Relaxed structures from a DFT study of an O vacancy holding one H in amorphous In-Zn oxide (In:Zn = 1:5)

They can include metastable forms and reference structures, such as a clean host or a free molecule. Learned potentials proposed many of the starting structures, and made any amorphous part.

A periodic cell (HIn12O77Zn60, charge +1), relaxed in r2SCAN:
150
Lattice="12.2446 0 0 0 12.2446 0 0 0 12.2446" pbc="T T T"
Zn 3.737 5.954 0.036
O 9.19 11.139 0.106
O 5.814 11.163 0.447
In 9.578 6.168 0.543
Zn 7.409 10.221 0.462
Zn 7.736 3.22 0.634
In 5.947 1.001 0.839
O 3.924 7.894 0.796
Zn 11.861 1.607 0.851
O 5.722 3.159 0.967
O 0.632 6.897 1.053
O 0.767 0.048 1.186
O 10.049 8.104 1.18
O 0.993 3.022 1.268
Zn 3.969 11.042 1.267
O 3.867 0.845 1.506
In 5.74 6.854 1.618
Zn 11.812 8.591 1.609
O 1.252 9.63 1.585
Zn 0.332 4.943 1.65
Zn 2.213 7.897 1.654
Zn 2.095 1.513 1.776
O 7.828 6.393 1.897
O 10.419 1.18 2.048
O 4.09 5.393 2.022
O 10.6 5.077 2.097
In 9.609 11.417 2.169
Zn 10.229 3.161 2.444
Zn 8.524 8.201 2.421
O 7.934 10.057 2.368
O 8.29 3.177 2.498
Zn 5.06 3.775 2.712
O 11.086 10.059 2.896
O 6.324 0.658 2.974
O 4.465 10.709 3.12
In 0.754 11.122 3.083
Zn 8.115 5.008 3.266
Zn 6.466 10.917 3.251
Zn 2.776 5.686 3.508
O 2.616 7.672 3.545
O 5.703 7.795 3.481
O 2.227 0.413 3.6
In 4.28 0.673 3.589
O 0.906 5.117 3.589
Zn 7.786 1.711 3.726
Zn 4.101 8.928 3.813
Zn 11.053 5.746 3.935
O 8.964 0.114 4.005
O 6.313 4.682 4.008
Zn 10.662 1.09 4.096
O 4.193 2.686 4.118
O 11.104 2.96 4.212
O 8.871 7.967 4.325
Zn 10.491 9.006 4.454
Zn 1.129 8.055 4.645
Zn 5.481 6.265 4.747
O 12.004 12.202 4.654
Zn 7.072 8.519 4.842
Zn 0.506 3.798 4.943
O 9.33 5.107 4.856
O 11.599 7.371 4.87
O 1.182 10.004 4.942
O 6.866 10.39 5.08
Zn 1.437 0.786 5.264
O 3.737 5.491 5.323
O 7.977 2.508 5.513
Zn 8.61 11.235 5.541
Zn 9.836 3.359 5.673
Zn 6.893 4.086 5.728
O 4.149 8.877 5.792
Zn 8.844 6.683 5.874
O 1.655 2.597 5.965
In 3.627 3.405 6.009
O 6.857 6.957 6.009
O 10.151 10.114 6.016
Zn 11.976 10.868 6.201
Zn 2.508 9.789 6.278
Zn 5.49 10.246 6.422
O 11.859 4.718 6.497
Zn 3.463 7.057 6.493
H 4.642 11.702 6.508
O 1.606 7.759 6.658
Zn 7.113 1.472 6.946
O 5.245 2.213 7.025
In 12.018 6.682 6.961
O 0.934 12.224 7.049
O 10.587 2.252 7.125
O 8.145 12.059 7.208
Zn 0.228 1.758 7.273
O 6.748 4.71 7.518
O 9.966 7.15 7.469
Zn 9.979 9.11 7.665
O 6.326 9.221 7.842
Zn 4.826 0.408 7.935
Zn 6.361 6.847 7.879
Zn 9.452 0.998 8.108
O 3.374 4.134 8.087
O 11.928 9.728 8.065
Zn 11.352 3.894 8.167
O 2.823 9.991 8.211
O 4.23 6.997 8.3
Zn 5.291 3.701 8.415
Zn 8.175 3.966 8.57
Zn 4.546 8.969 8.609
Zn 7.525 10.64 8.558
Zn 1.936 11.74 8.615
O 7.891 2.105 8.703
O 3.24 0.907 8.845
In 1.297 8.645 8.793
O 0.489 2.718 8.994
Zn 2.467 2.698 9.048
O 0.767 6.58 8.952
Zn 2.849 5.785 9.114
O 9.872 4.571 9.192
O 6.163 11.923 9.214
Zn 9.412 6.549 9.312
O 9.161 9.764 9.306
O 7.425 6.606 9.533
Zn 11.043 10.77 9.484
O 10.369 0.283 9.623
Zn 11.995 1.303 10.144
Zn 6.693 1.524 10.132
O 5.923 3.614 10.212
O 1.131 12.191 10.373
O 5.081 9.21 10.451
Zn 6.437 7.859 10.75
Zn 6.923 5.141 10.839
O 1.676 8.55 10.848
Zn 5.277 11.188 10.779
Zn 3.058 0.655 10.909
O 10.411 7.069 10.915
O 2.766 2.665 11.048
Zn 10.363 3.869 10.997
O 2.406 5.548 11.018
In 0.424 6.709 11.133
O 5.003 1.081 11.159
O 11.552 9.919 11.162
Zn 9.409 0.615 11.414
In 9.677 9.095 11.39
O 10.819 2.062 11.529
Zn 3.483 8.91 11.454
Zn 4.598 3.06 11.553
Zn 1.382 3.791 11.642
O 11.964 4.772 11.68
O 8.619 4.581 11.791
O 5.673 6.247 11.841
O 3.173 10.928 11.768
O 7.721 1.492 11.897
In 1.035 10.722 11.948
O 7.75 8.509 11.961

A periodic cell (HIn12O77Zn60, charge +1), relaxed in HSE06:
150
Lattice="12.2446 0 0 0 12.2446 0 0 0 12.2446" pbc="T T T"
Zn 3.731 5.985 0.036
O 9.207 11.151 0.123
O 5.821 11.172 0.441
In 9.571 6.175 0.546
Zn 7.43 10.247 0.467
Zn 7.727 3.219 0.63
In 5.941 1.002 0.831
O 3.911 7.898 0.801
Zn 11.863 1.611 0.854
O 5.716 3.149 0.963
O 0.628 6.909 1.04
O 0.763 0.05 1.2
O 10.041 8.101 1.17
O 0.996 3.023 1.271
Zn 3.983 11.056 1.264
O 3.869 0.855 1.503
Zn 0.317 4.956 1.649
In 5.724 6.842 1.629
Zn 11.804 8.607 1.578
O 1.247 9.646 1.586
Zn 2.199 7.911 1.661
Zn 2.087 1.504 1.791
O 7.814 6.407 1.885
O 10.415 1.183 2.042
O 4.089 5.397 2.028
O 10.587 5.088 2.095
In 9.618 11.416 2.173
Zn 8.523 8.21 2.409
O 7.939 10.068 2.369
O 8.288 3.182 2.493
Zn 10.22 3.169 2.455
Zn 5.057 3.774 2.713
O 11.088 10.063 2.891
O 6.32 0.663 2.961
O 4.473 10.714 3.122
In 0.757 11.116 3.088
Zn 8.111 5.016 3.252
Zn 6.472 10.926 3.257
Zn 2.773 5.693 3.519
O 2.608 7.675 3.546
O 5.699 7.791 3.473
O 2.247 0.391 3.601
In 4.287 0.675 3.571
O 0.901 5.117 3.586
Zn 7.791 1.706 3.714
Zn 4.102 8.928 3.812
Zn 11.048 5.745 3.939
O 8.973 0.112 3.997
O 6.315 4.688 4.002
Zn 10.678 1.083 4.075
O 4.202 2.672 4.127
O 11.101 2.958 4.212
O 8.878 7.968 4.312
Zn 10.496 9.005 4.456
O 12.021 12.205 4.636
Zn 5.486 6.265 4.747
Zn 1.129 8.058 4.66
Zn 7.079 8.507 4.825
Zn 0.504 3.799 4.942
O 9.319 5.106 4.858
O 11.599 7.367 4.878
O 1.185 10.005 4.947
O 6.875 10.377 5.077
Zn 1.456 0.775 5.26
O 3.744 5.479 5.328
O 7.974 2.502 5.504
Zn 8.617 11.233 5.539
Zn 9.831 3.346 5.663
Zn 6.925 4.097 5.714
O 4.144 8.867 5.789
O 1.666 2.595 5.945
Zn 8.857 6.695 5.87
In 3.632 3.394 6.007
O 6.866 6.956 6.008
O 10.166 10.116 6.018
Zn 11.983 10.877 6.194
Zn 2.514 9.782 6.285
Zn 5.499 10.227 6.414
O 11.864 4.72 6.5
Zn 3.455 7.051 6.495
H 4.627 11.685 6.512
O 1.596 7.747 6.664
Zn 7.113 1.476 6.941
O 5.232 2.199 7.027
In 12.019 6.673 6.961
O 0.934 12.231 7.041
O 10.586 2.251 7.123
O 8.145 12.057 7.202
Zn 0.231 1.767 7.255
O 6.756 4.704 7.507
O 9.984 7.156 7.471
Zn 10.016 9.117 7.676
Zn 6.365 6.847 7.877
O 6.318 9.218 7.852
Zn 4.815 0.405 7.95
Zn 9.447 0.995 8.112
O 3.375 4.118 8.08
O 11.943 9.743 8.094
Zn 11.342 3.886 8.163
O 2.808 9.975 8.216
O 4.224 6.987 8.299
Zn 5.299 3.701 8.402
Zn 8.169 3.956 8.578
Zn 4.538 8.956 8.615
Zn 7.529 10.637 8.552
Zn 1.916 11.729 8.614
O 7.885 2.1 8.696
In 1.291 8.634 8.794
O 3.223 0.887 8.854
O 0.758 6.581 8.95
O 0.486 2.71 8.979
Zn 2.464 2.687 9.048
Zn 2.849 5.77 9.114
O 9.866 4.566 9.194
O 6.168 11.921 9.216
Zn 9.412 6.543 9.316
O 9.176 9.764 9.311
O 7.42 6.606 9.537
Zn 11.05 10.77 9.525
O 10.362 0.282 9.628
Zn 11.985 1.306 10.132
Zn 6.701 1.512 10.134
O 5.931 3.621 10.202
O 1.107 12.178 10.374
O 5.063 9.208 10.455
Zn 6.435 7.869 10.76
O 1.667 8.527 10.834
Zn 5.283 11.18 10.778
Zn 3.05 0.652 10.906
Zn 6.911 5.155 10.853
O 10.409 7.068 10.922
O 2.767 2.66 11.042
Zn 10.367 3.883 11.008
O 2.411 5.542 11.019
In 0.428 6.703 11.13
O 5.002 1.07 11.157
O 11.549 9.92 11.212
Zn 9.417 0.625 11.428
In 9.678 9.09 11.387
O 10.829 2.07 11.529
Zn 4.609 3.041 11.532
Zn 3.464 8.922 11.459
Zn 1.397 3.795 11.66
O 11.974 4.781 11.685
O 8.618 4.593 11.802
O 3.152 10.932 11.778
O 7.715 1.488 11.901
O 5.671 6.264 11.857
O 7.756 8.544 11.942
In 1.027 10.744 11.963

A periodic cell (HIn12O77Zn60, net moment 1 μB), relaxed in r2SCAN:
150
Lattice="12.2446 0 0 0 12.2446 0 0 0 12.2446" pbc="T T T"
O 9.259 11.046 0.168
Zn 7.447 10.171 0.522
In 9.474 6.208 0.633
O 5.82 11.099 0.585
Zn 7.715 3.229 0.72
O 3.893 7.922 0.694
Zn 11.76 1.583 0.769
In 5.938 0.958 0.857
O 5.667 3.132 0.946
O 0.615 6.913 1
O 0.7 0.053 1.154
O 0.936 2.995 1.188
O 9.961 8.105 1.348
Zn 3.944 11.016 1.265
O 3.844 0.839 1.449
Zn 0.292 4.932 1.568
In 5.696 6.889 1.574
Zn 2.201 7.93 1.599
Zn 11.77 8.577 1.639
O 1.215 9.635 1.59
Zn 2.048 1.508 1.71
O 4.037 5.428 1.97
O 7.769 6.393 1.996
O 10.417 1.194 2.087
O 10.582 5.064 2.089
In 9.618 11.415 2.207
O 7.92 10.089 2.43
Zn 10.193 3.158 2.458
O 8.251 3.178 2.58
Zn 4.973 3.803 2.664
Zn 8.33 8.196 2.714
O 11.106 10.069 2.949
O 6.269 0.666 3.015
O 4.391 10.722 3.137
In 0.761 11.132 3.085
Zn 6.4 10.874 3.285
Zn 8.051 4.986 3.36
O 5.699 7.829 3.403
O 2.155 0.494 3.518
O 0.872 5.098 3.534
Zn 2.717 5.753 3.456
O 2.569 7.723 3.504
In 4.216 0.698 3.569
Zn 7.765 1.666 3.761
Zn 4.106 8.908 3.782
Zn 11.045 5.8 3.897
O 8.985 0.118 4.041
O 4.054 2.74 4.032
O 6.228 4.662 4.037
Zn 10.685 1.09 4.126
O 11.017 2.971 4.247
Zn 10.458 8.989 4.467
O 8.722 8.204 4.579
Zn 5.556 6.355 4.673
Zn 1.188 8.19 4.745
O 12.023 12.192 4.675
O 11.641 7.407 4.843
Zn 0.43 3.799 4.891
O 9.322 5.205 4.865
O 1.405 10.113 4.991
O 3.73 5.583 5.248
O 6.8 10.593 5.156
Zn 1.469 0.783 5.26
O 7.931 2.493 5.549
Zn 8.702 11.127 5.492
Zn 9.765 3.434 5.699
Zn 6.588 3.875 5.73
O 4.312 8.827 5.782
Zn 6.449 8.82 5.782
O 1.591 2.623 5.933
In 3.475 3.575 5.892
Zn 8.709 6.777 5.869
H 3.709 11.978 5.896
O 10.27 10.146 6.056
Zn 3.003 10.256 6.088
O 6.719 6.975 6.172
Zn 12.111 10.851 6.224
Zn 3.488 7.128 6.438
O 11.802 4.652 6.502
O 1.604 7.635 6.634
O 5.162 2.442 6.779
In 11.998 6.617 6.924
Zn 6.211 11.31 6.852
Zn 7.074 1.457 6.967
O 0.94 0.05 7.068
O 10.507 2.261 7.146
Zn 4.374 0.672 7.208
Zn 0.152 1.784 7.235
O 8.152 11.967 7.221
O 6.685 4.59 7.529
O 9.963 7.087 7.47
Zn 10.156 9.026 7.609
O 6.414 9.622 7.772
Zn 6.186 6.473 7.975
O 12.067 9.705 8.039
Zn 9.444 0.958 8.129
O 3.307 4.147 8.063
O 2.934 10.047 8.085
Zn 11.307 3.89 8.217
O 4.229 7.033 8.294
Zn 5.186 3.63 8.444
Zn 4.67 9.061 8.435
Zn 8.167 3.942 8.56
In 1.472 8.585 8.617
Zn 1.956 11.712 8.589
O 3.283 0.932 8.706
O 7.85 2.07 8.668
Zn 7.866 10.512 8.841
O 0.753 6.527 8.915
O 0.445 2.687 8.996
Zn 2.41 2.676 9.022
Zn 2.767 5.786 9.072
O 9.821 4.567 9.232
Zn 9.397 6.584 9.342
O 9.397 9.46 9.345
O 7.386 6.545 9.535
Zn 11.171 10.626 9.52
O 10.385 0.117 9.561
Zn 11.938 1.236 10.123
Zn 6.817 1.479 10.207
O 5.907 3.558 10.203
O 7.364 11.745 10.175
O 5.149 9.278 10.335
O 1.147 12.168 10.322
Zn 6.424 7.844 10.728
O 1.767 8.471 10.681
Zn 3.134 0.544 10.837
Zn 5.647 11.131 10.835
Zn 6.907 5.088 10.874
O 5.082 0.9 11.042
O 2.787 2.562 11.002
O 2.398 5.478 10.985
O 10.38 7.016 11
Zn 10.329 3.852 11.056
In 0.413 6.709 11.084
Zn 9.183 0.389 11.245
O 11.622 9.798 11.227
Zn 3.522 8.963 11.329
O 10.7 1.982 11.444
Zn 4.595 2.965 11.53
In 9.716 9.04 11.503
Zn 1.398 3.737 11.589
O 11.982 4.737 11.631
O 5.655 6.243 11.812
O 3.133 10.905 11.78
O 8.583 4.586 11.856
O 7.731 1.52 12.048
O 7.735 8.471 11.953
In 1.031 10.745 11.965
Zn 3.701 5.974 12.233

A periodic cell (HIn12O77Zn60, net moment 1 μB), relaxed in HSE06:
150
Lattice="12.2446 0 0 0 12.2446 0 0 0 12.2446" pbc="T T T"
O 9.29 11.059 0.176
Zn 7.472 10.212 0.506
In 9.473 6.215 0.633
O 5.823 11.109 0.582
Zn 7.707 3.225 0.714
O 3.879 7.922 0.703
Zn 11.768 1.598 0.787
In 5.936 0.956 0.854
O 5.665 3.118 0.942
O 0.61 6.928 0.984
O 0.699 0.062 1.173
O 0.947 3.002 1.198
O 9.959 8.107 1.326
Zn 3.954 11.029 1.261
O 3.85 0.843 1.451
Zn 0.278 4.948 1.571
In 5.678 6.873 1.588
Zn 2.185 7.942 1.606
Zn 11.768 8.597 1.602
O 1.219 9.656 1.591
Zn 2.05 1.505 1.727
O 4.036 5.423 1.973
O 7.758 6.403 1.976
O 10.407 1.197 2.081
O 10.571 5.076 2.087
In 9.628 11.41 2.211
O 7.925 10.104 2.415
Zn 10.181 3.168 2.474
O 8.247 3.182 2.574
Zn 4.971 3.796 2.664
Zn 8.335 8.208 2.69
O 11.112 10.074 2.939
O 6.266 0.665 3.006
O 4.399 10.722 3.138
In 0.765 11.129 3.091
Zn 8.046 4.995 3.345
Zn 6.41 10.874 3.289
O 5.686 7.817 3.396
O 2.175 0.471 3.518
O 0.869 5.099 3.531
Zn 2.718 5.753 3.464
O 2.562 7.72 3.504
In 4.225 0.691 3.558
Zn 7.772 1.658 3.746
Zn 4.105 8.904 3.773
Zn 11.031 5.805 3.902
O 8.993 0.111 4.034
O 4.063 2.721 4.039
O 6.228 4.665 4.034
Zn 10.696 1.082 4.105
O 11.018 2.965 4.247
O 8.758 8.184 4.54
Zn 10.478 8.988 4.467
Zn 5.559 6.353 4.676
O 12.038 12.197 4.658
Zn 1.192 8.184 4.755
Zn 0.428 3.801 4.887
O 9.313 5.201 4.861
O 11.65 7.398 4.856
O 1.398 10.108 4.99
O 6.809 10.575 5.158
Zn 1.484 0.779 5.253
O 3.731 5.566 5.256
O 7.928 2.488 5.536
Zn 8.705 11.126 5.493
Zn 9.762 3.424 5.685
Zn 6.604 3.879 5.723
O 4.297 8.813 5.774
Zn 6.405 8.82 5.809
O 1.604 2.625 5.914
In 3.483 3.564 5.888
Zn 8.72 6.791 5.855
H 3.726 11.988 5.881
O 10.279 10.145 6.054
Zn 2.988 10.235 6.099
O 6.728 6.977 6.167
Zn 12.11 10.863 6.214
Zn 3.48 7.114 6.446
O 11.804 4.65 6.503
O 1.596 7.625 6.646
O 5.156 2.438 6.778
In 12 6.604 6.921
Zn 6.225 11.292 6.852
Zn 7.088 1.473 6.966
O 0.934 0.059 7.057
O 10.501 2.257 7.143
Zn 4.35 0.688 7.218
Zn 0.155 1.799 7.216
O 8.141 11.969 7.218
O 6.69 4.587 7.523
O 9.982 7.095 7.469
Zn 10.191 9.031 7.619
O 6.399 9.612 7.785
Zn 6.2 6.471 7.97
Zn 9.44 0.953 8.135
O 3.303 4.136 8.059
O 12.08 9.725 8.06
O 2.917 10.033 8.088
Zn 11.287 3.882 8.209
O 4.232 7.021 8.291
Zn 5.186 3.641 8.435
Zn 4.652 9.05 8.452
Zn 8.144 3.928 8.59
In 1.456 8.575 8.615
Zn 1.931 11.704 8.585
O 3.262 0.918 8.72
O 7.844 2.058 8.677
Zn 7.867 10.502 8.85
O 0.742 6.52 8.909
O 0.436 2.685 8.979
Zn 2.401 2.672 9.026
Zn 2.76 5.777 9.072
O 9.81 4.559 9.235
Zn 9.399 6.576 9.341
O 9.416 9.475 9.346
O 7.384 6.548 9.54
O 10.381 0.125 9.572
Zn 11.18 10.634 9.552
Zn 11.933 1.248 10.111
Zn 6.829 1.438 10.215
O 5.917 3.577 10.192
O 7.338 11.717 10.18
O 5.125 9.267 10.344
O 1.125 12.158 10.324
Zn 6.425 7.853 10.743
O 1.769 8.425 10.655
Zn 3.127 0.548 10.829
Zn 5.625 11.119 10.84
Zn 6.899 5.107 10.892
O 5.079 0.902 11.045
O 2.788 2.56 11
O 2.404 5.47 10.987
O 10.382 7.017 11.001
Zn 10.335 3.865 11.064
In 0.418 6.697 11.078
Zn 9.224 0.416 11.283
Zn 3.495 8.965 11.339
O 11.633 9.8 11.262
O 10.719 1.993 11.454
Zn 4.613 2.942 11.505
In 9.724 9.039 11.495
Zn 1.415 3.744 11.614
O 11.99 4.746 11.64
O 5.654 6.264 11.831
O 3.113 10.907 11.784
O 8.583 4.596 11.868
O 7.749 8.517 11.922
In 1.02 10.782 11.986
O 7.728 1.51 12.052
Zn 3.696 6 12.232

A periodic cell (HIn12O77Zn60, charge -1), relaxed in r2SCAN:
150
Lattice="12.2446 0 0 0 12.2446 0 0 0 12.2446" pbc="T T T"
O 9.253 11.033 0.181
Zn 7.435 10.173 0.541
In 9.469 6.191 0.64
O 5.821 11.115 0.58
Zn 7.709 3.227 0.73
O 3.893 7.921 0.686
Zn 11.759 1.579 0.765
In 5.921 0.967 0.887
O 5.665 3.14 0.945
O 0.605 6.926 0.991
O 0.697 0.052 1.117
O 0.931 2.998 1.177
O 9.95 8.091 1.346
Zn 3.945 11.028 1.266
O 3.849 0.834 1.485
Zn 0.281 4.933 1.562
In 5.695 6.866 1.565
Zn 2.199 7.938 1.589
Zn 11.764 8.593 1.599
O 1.222 9.641 1.572
Zn 2.052 1.518 1.709
O 4.031 5.417 1.959
O 7.761 6.354 2
O 10.421 1.182 2.091
O 10.574 5.047 2.094
In 9.609 11.406 2.217
O 7.906 10.08 2.446
Zn 10.176 3.141 2.46
O 8.236 3.15 2.597
Zn 4.944 3.778 2.673
Zn 8.306 8.177 2.702
O 11.106 10.06 2.922
O 6.237 0.662 3.049
O 4.396 10.691 3.12
In 0.752 11.132 3.071
Zn 6.397 10.877 3.325
Zn 8.022 4.956 3.39
Zn 2.709 5.747 3.446
O 5.701 7.79 3.398
O 2.1 0.51 3.475
O 0.869 5.076 3.518
O 2.565 7.714 3.487
In 4.174 0.661 3.646
Zn 7.746 1.64 3.79
Zn 4.115 8.881 3.766
Zn 11.02 5.785 3.906
O 3.974 2.736 4.001
O 8.986 0.1 4.05
Zn 10.69 1.075 4.133
O 6.211 4.608 4.069
O 10.982 2.961 4.256
Zn 10.484 8.946 4.43
O 8.764 8.139 4.541
Zn 5.564 6.318 4.681
O 12.017 12.171 4.681
O 11.667 7.376 4.835
Zn 1.207 8.193 4.751
Zn 0.394 3.794 4.881
O 9.311 5.175 4.879
O 1.41 10.106 4.97
O 3.71 5.604 5.239
O 6.83 10.585 5.186
Zn 1.496 0.737 5.268
Zn 8.738 11.086 5.502
O 7.907 2.43 5.594
Zn 9.716 3.398 5.705
H 3.604 12.005 5.651
Zn 6.491 3.759 5.773
O 4.306 8.85 5.763
Zn 6.422 8.831 5.811
O 1.543 2.603 5.913
In 3.39 3.6 5.871
Zn 8.694 6.757 5.872
O 10.312 10.077 6.018
Zn 3.074 10.381 6.005
O 6.712 6.984 6.162
Zn 12.126 10.826 6.218
Zn 3.5 7.154 6.434
O 11.832 4.663 6.513
O 1.608 7.631 6.638
O 5.049 2.64 6.751
In 11.997 6.63 6.927
Zn 6.184 11.335 6.865
Zn 7.17 1.3 7.008
O 0.917 0.046 7.075
Zn 0.167 1.797 7.233
O 10.517 2.27 7.152
O 8.339 11.865 7.268
Zn 4.71 0.811 7.481
O 6.724 4.62 7.537
O 9.954 7.081 7.466
Zn 10.149 9.026 7.609
O 6.435 9.618 7.763
Zn 6.203 6.495 7.974
O 12.062 9.695 8.046
O 2.955 10.079 8.032
Zn 9.531 0.924 8.149
O 3.239 4.228 8.087
Zn 11.303 3.896 8.21
O 4.237 7.069 8.293
Zn 5.144 3.751 8.428
Zn 4.679 9.104 8.418
Zn 8.171 3.906 8.546
Zn 2.022 11.755 8.543
In 1.502 8.622 8.592
O 3.292 1.005 8.692
O 7.907 2.032 8.686
Zn 7.896 10.538 8.809
O 0.734 6.574 8.925
O 0.436 2.694 9.008
Zn 2.403 2.726 9.026
Zn 2.735 5.843 9.079
O 9.817 4.566 9.231
Zn 9.391 6.582 9.336
O 9.402 9.44 9.358
O 7.386 6.572 9.546
Zn 11.183 10.591 9.543
O 10.425 0.09 9.616
Zn 11.962 1.232 10.141
Zn 6.833 1.474 10.208
O 5.904 3.572 10.173
O 7.397 11.736 10.194
O 5.155 9.298 10.327
O 1.181 12.165 10.296
Zn 6.416 7.859 10.726
O 1.781 8.508 10.663
Zn 3.137 0.567 10.819
Zn 5.666 11.145 10.834
Zn 6.911 5.094 10.857
O 5.088 0.913 11.039
O 2.792 2.587 11.012
Zn 10.331 3.853 11.047
O 2.373 5.512 10.992
O 10.361 7.01 11.004
In 0.398 6.739 11.081
Zn 9.171 0.372 11.248
Zn 3.535 8.978 11.329
O 11.623 9.761 11.263
O 10.701 1.991 11.445
Zn 4.611 2.973 11.515
In 9.691 9.03 11.508
Zn 1.392 3.756 11.589
O 11.972 4.756 11.633
O 5.647 6.238 11.799
O 3.149 10.919 11.776
O 8.575 4.576 11.855
In 1.048 10.745 11.94
O 7.711 8.463 11.982
O 7.723 1.513 12.066
Zn 3.692 5.975 12.231

A periodic cell (HIn12O77Zn60, charge -1), relaxed in HSE06:
150
Lattice="12.2446 0 0 0 12.2446 0 0 0 12.2446" pbc="T T T"
O 9.288 11.045 0.19
Zn 7.464 10.211 0.524
In 9.469 6.2 0.639
O 5.827 11.123 0.578
Zn 7.704 3.225 0.723
O 3.883 7.926 0.697
Zn 11.761 1.593 0.778
In 5.926 0.965 0.869
O 5.663 3.127 0.936
O 0.604 6.938 0.979
O 0.692 0.062 1.144
O 0.939 3.003 1.184
O 9.954 8.095 1.322
Zn 3.958 11.04 1.265
O 3.855 0.845 1.464
Zn 0.27 4.947 1.568
In 5.679 6.859 1.581
Zn 2.185 7.952 1.597
Zn 11.765 8.614 1.569
O 1.226 9.664 1.578
Zn 2.047 1.512 1.725
O 4.032 5.42 1.961
O 7.751 6.369 1.981
O 10.412 1.189 2.086
O 10.564 5.062 2.092
In 9.623 11.404 2.22
O 7.916 10.097 2.432
Zn 10.165 3.153 2.477
O 8.232 3.159 2.589
Zn 4.951 3.784 2.666
Zn 8.321 8.193 2.676
O 11.115 10.068 2.92
O 6.245 0.664 3.028
O 4.404 10.71 3.133
In 0.762 11.13 3.084
Zn 6.41 10.88 3.328
Zn 8.018 4.969 3.376
O 5.685 7.788 3.394
O 2.138 0.482 3.479
O 0.87 5.075 3.517
Zn 2.71 5.752 3.454
O 2.562 7.717 3.489
In 4.194 0.681 3.597
Zn 7.76 1.633 3.775
Zn 4.112 8.89 3.767
Zn 11.005 5.792 3.915
O 9.003 0.097 4.044
O 3.989 2.731 3.998
Zn 10.715 1.066 4.112
O 6.213 4.62 4.065
O 10.981 2.957 4.255
Zn 10.508 8.944 4.435
O 8.812 8.102 4.496
Zn 5.569 6.324 4.684
O 12.054 12.188 4.671
Zn 1.214 8.183 4.766
Zn 0.394 3.785 4.874
O 9.304 5.167 4.877
O 11.679 7.366 4.852
O 1.398 10.098 4.975
O 3.709 5.594 5.246
O 6.845 10.561 5.182
Zn 1.559 0.702 5.291
Zn 8.742 11.089 5.504
O 7.895 2.422 5.582
Zn 9.703 3.383 5.689
H 3.521 12.038 5.739
Zn 6.49 3.754 5.764
O 4.287 8.846 5.763
Zn 6.379 8.835 5.844
O 1.562 2.595 5.889
In 3.394 3.596 5.864
Zn 8.706 6.766 5.861
O 10.316 10.075 6.019
Zn 3.043 10.357 6.04
O 6.724 6.991 6.16
Zn 12.119 10.839 6.213
Zn 3.492 7.144 6.447
O 11.844 4.657 6.513
O 5.038 2.639 6.738
O 1.602 7.622 6.655
In 12.004 6.612 6.927
Zn 6.197 11.324 6.857
Zn 7.153 1.305 7.003
O 0.89 0.049 7.087
O 10.506 2.269 7.144
Zn 0.164 1.812 7.2
O 8.325 11.863 7.266
Zn 4.647 0.792 7.415
O 6.721 4.616 7.529
O 9.975 7.082 7.466
Zn 10.183 9.023 7.62
O 6.417 9.617 7.78
Zn 6.215 6.491 7.97
Zn 9.517 0.923 8.145
O 3.235 4.215 8.084
O 12.07 9.705 8.067
O 2.931 10.06 8.056
Zn 11.285 3.887 8.2
O 4.242 7.055 8.293
Zn 5.142 3.75 8.416
Zn 4.663 9.092 8.439
Zn 1.991 11.747 8.55
Zn 8.146 3.891 8.564
In 1.481 8.606 8.6
O 3.276 0.982 8.692
O 7.89 2.019 8.682
Zn 7.902 10.536 8.814
O 0.725 6.558 8.923
O 0.428 2.689 8.984
Zn 2.395 2.711 9.02
Zn 2.727 5.827 9.081
O 9.803 4.554 9.231
Zn 9.395 6.569 9.337
O 9.422 9.454 9.359
O 10.418 0.101 9.614
O 7.386 6.572 9.55
Zn 11.191 10.603 9.565
Zn 11.955 1.242 10.121
Zn 6.841 1.437 10.207
O 5.91 3.591 10.163
O 7.39 11.711 10.209
O 5.135 9.288 10.34
O 1.162 12.162 10.31
O 1.782 8.453 10.646
Zn 6.423 7.868 10.74
Zn 3.133 0.569 10.808
Zn 5.654 11.131 10.835
Zn 6.901 5.112 10.874
O 5.088 0.907 11.033
O 2.794 2.583 11.003
O 2.381 5.499 11
O 10.368 7.01 11.005
Zn 10.335 3.864 11.054
In 0.406 6.721 11.079
Zn 9.197 0.385 11.268
Zn 3.508 8.982 11.337
O 11.635 9.774 11.291
O 10.717 1.999 11.449
Zn 4.625 2.952 11.488
In 9.707 9.03 11.497
Zn 1.411 3.759 11.611
O 11.981 4.759 11.642
O 5.65 6.261 11.821
O 3.128 10.918 11.784
O 8.577 4.589 11.866
O 7.732 8.508 11.952
In 1.036 10.783 11.968
O 7.722 1.51 12.062
Zn 3.692 6.005 12.23
